Relaxed point defects in BPd9 (P-31m)

Each is one defect in a periodic cell, named by the atoms that it adds and removes. Nearby atoms may have rearranged, and its site needn't be the most stable one. Unless it was free, the lattice is the bulk crystal's, which may come from another functional.

One interstitial H atom (BHPd9), relaxed in r2SCAN with the lattice free:
11
Lattice="2.4723 4.2548 0.0036 2.4723 -4.2548 0.0036 -0.0101 0 -6.9695" pbc="T T T"
B 0.07 0.022 -6.911
Pd 1.674 -2.783 -5.729
Pd 1.736 0.022 -5.718
Pd 1.674 2.827 -5.729
Pd 2.496 -1.442 -3.453
Pd 0.109 0.022 -3.46
Pd 2.496 1.486 -3.453
H 3.37 0.022 -2.935
Pd 0.883 -1.427 -1.153
Pd 0.883 1.471 -1.153
Pd 3.3 0.022 -1.095
